Relaxed structures: Fm-3m NaI(100) on P63mc MgTe(10-10)

5 cells of NaI(100) on 3 of MgTe(10-10), with [011] along [1-210]; the film is strained by +0.9% and −1.1% in the plane and +0.3% along its normal. The learned potential PET-MAD placed the film on the substrate, for up to three pairs of terminations. DFT then relaxed up to 6 Å on each side of the interface, with the rest of the substrate held and the rest of the film rigid, and the same atoms of each slab alone.

The interface (30 I, 30 Mg, 30 Na and 30 Te atoms), relaxed in r2SCAN+rVV10:
120
Lattice="4.5544 0 0 0 22.3084 0 0 0 50.4" pbc="T T F"
Te 4.552 4.424 6.899
Te 4.552 11.861 6.899
Te 4.552 19.297 6.899
Mg 0.001 6.939 7.759
Mg 0.001 14.375 7.759
Mg 0.001 21.811 7.759
Mg 2.276 3.749 8.322
Mg 2.276 11.185 8.322
Mg 2.276 18.621 8.322
Te 2.28 0.881 8.456
Te 2.28 8.317 8.456
Te 2.28 15.753 8.456
Te 2.277 4.636 11.026
Te 2.277 12.072 11.026
Te 2.277 19.508 11.026
Mg 2.276 7.42 11.117
Mg 2.276 14.856 11.117
Mg 2.276 22.292 11.117
Te 0 0.947 12.371
Mg 0 3.738 12.371
Te 0 8.383 12.371
Mg 0 11.174 12.371
Te 0 15.819 12.371
Mg 0 18.61 12.371
Mg 0 0.02 15.001
Te 0 4.665 15.001
Mg 0 7.456 15.001
Te 0 12.101 15.001
Mg 0 14.892 15.001
Te 0 19.537 15.001
Te 2.277 0.947 16.315
Mg 2.277 3.738 16.315
Te 2.277 8.383 16.315
Mg 2.277 11.174 16.315
Te 2.277 15.819 16.315
Mg 2.277 18.61 16.315
Mg 2.277 0.02 18.945
Te 2.277 4.665 18.945
Mg 2.277 7.456 18.945
Te 2.277 12.101 18.945
Mg 2.277 14.892 18.945
Te 2.277 19.537 18.945
Te 0.008 0.956 20.248
Mg 0.002 3.738 20.217
Te 0.012 8.408 20.223
Mg 4.547 18.54 20.213
Mg 4.542 11.224 20.319
Te 0.014 15.764 20.279
Te 4.33 19.467 22.823
Te 0.016 4.643 22.889
Mg 0.111 7.518 22.853
Mg 0.067 22.229 22.851
Te 4.332 12.126 22.995
Mg 0.1 14.993 22.989
Mg 2.289 3.239 23.469
Mg 2.011 10.898 24.095
Mg 2.019 18.5 24.091
Te 2.356 0.689 24.23
Te 2.397 8.201 24.208
Te 2.395 15.797 24.34
I 1.221 19.447 26.776
I 0.97 10.907 26.972
Na 2.919 8.326 27.293
Na 3.142 17.079 27.345
Na 2.882 22.107 27.254
I 0.603 6.173 27.515
Na 3.124 13.085 27.525
I 0.563 1.902 27.647
Na 2.872 4.05 27.751
I 0.784 15.094 27.858
I 3.004 8.512 30.578
I 2.999 21.785 30.575
Na 0.697 1.759 30.737
Na 0.698 6.246 30.672
Na 0.754 10.696 30.692
I 3.038 12.856 30.742
I 3.045 17.437 30.682
Na 0.756 19.597 30.709
I 2.959 4.016 30.835
Na 0.759 15.156 30.847
I 0.735 1.768 33.921
Na 3.013 3.999 33.921
I 0.735 6.23 33.921
Na 3.013 8.461 33.921
I 0.735 10.692 33.921
Na 3.013 12.922 33.921
I 0.735 15.153 33.921
Na 3.013 17.384 33.921
I 0.735 19.615 33.921
Na 3.013 21.846 33.921
Na 0.735 1.768 37.121
I 3.013 3.999 37.121
Na 0.735 6.23 37.121
I 3.013 8.461 37.121
Na 0.735 10.692 37.121
I 3.013 12.922 37.121
Na 0.735 15.153 37.121
I 3.013 17.384 37.121
Na 0.735 19.615 37.121
I 3.013 21.846 37.121
I 0.738 1.769 40.28
Na 3.025 4.003 40.346
I 0.738 6.23 40.28
Na 3.025 8.465 40.346
I 0.738 10.692 40.28
Na 3.025 12.927 40.346
I 0.738 15.154 40.28
Na 3.025 17.389 40.346
I 0.738 19.616 40.28
Na 3.025 21.85 40.346
Na 0.743 1.769 43.382
Na 0.743 6.231 43.382
Na 0.743 10.692 43.382
Na 0.743 15.154 43.382
Na 0.743 19.616 43.382
I 3.018 3.999 43.558
I 3.018 8.46 43.558
I 3.018 12.922 43.558
I 3.018 17.384 43.558
I 3.018 21.845 43.558

The strained slab of Fm-3m NaI(100) alone (30 I and 30 Na atoms), relaxed in r2SCAN+rVV10:
60
Lattice="4.5544 0 0 0 22.3084 0 0 0 30.24" pbc="T T F"
I 0.74 1.76 7.095
I 0.75 6.218 7.089
I 0.759 10.682 7.086
I 0.735 15.138 7.102
I 0.755 19.602 7.094
Na 3.025 3.993 7.266
Na 3.031 8.45 7.259
Na 3.028 12.911 7.266
Na 3.026 17.374 7.262
Na 3.031 21.838 7.257
Na 0.745 1.753 10.289
Na 0.748 6.217 10.288
Na 0.747 10.678 10.289
Na 0.744 15.137 10.295
Na 0.743 19.6 10.289
I 3.02 3.988 10.361
I 3.025 8.448 10.356
I 3.02 12.907 10.363
I 3.017 17.372 10.361
I 3.02 21.83 10.353
I 0.742 1.756 13.516
Na 3.019 3.986 13.516
I 0.742 6.217 13.516
Na 3.019 8.448 13.516
I 0.742 10.679 13.516
Na 3.019 12.91 13.516
I 0.742 15.141 13.516
Na 3.019 17.372 13.516
I 0.742 19.602 13.516
Na 3.019 21.833 13.516
Na 0.742 1.756 16.716
I 3.019 3.986 16.716
Na 0.742 6.217 16.716
I 3.019 8.448 16.716
Na 0.742 10.679 16.716
I 3.019 12.91 16.716
Na 0.742 15.141 16.716
I 3.019 17.372 16.716
Na 0.742 19.602 16.716
I 3.019 21.833 16.716
I 0.745 1.756 19.875
Na 3.031 3.991 19.942
I 0.745 6.218 19.875
Na 3.031 8.453 19.942
I 0.745 10.68 19.875
Na 3.031 12.914 19.942
I 0.745 15.141 19.875
Na 3.031 17.376 19.942
I 0.745 19.603 19.875
Na 3.031 21.838 19.942
Na 0.749 1.756 22.978
Na 0.749 6.218 22.978
Na 0.749 10.68 22.978
Na 0.749 15.142 22.978
Na 0.749 19.603 22.978
I 3.025 3.986 23.154
I 3.025 8.448 23.154
I 3.025 12.909 23.154
I 3.025 17.371 23.154
I 3.025 21.833 23.154
